Relaxed surfaces of Al2O3 (R-3m)

Miller indices refer to the conventional cell with roughly a = 3.1 Å, c = 17.7 Å. A slab's termination, or an adsorbate's site, needn't be the most stable one. Unless it was free, the lattice is the bulk crystal's, which may come from another functional.

A (0001) slab (4 Al and 6 O atoms), relaxed in r2SCAN:
10
Lattice="3.0025 0 0 -1.5012 2.6002 0 0 0 25.3256" pbc="T T F"
O 0 0 6.953
Al 0 1.733 7.526
O 0 1.733 9.191
Al 0 1.733 10.857
O 1.501 0.867 11.419
O 0 1.733 13.907
Al 1.501 0.867 14.469
O 1.501 0.867 16.134
Al 1.501 0.867 17.8
O 0 0 18.373
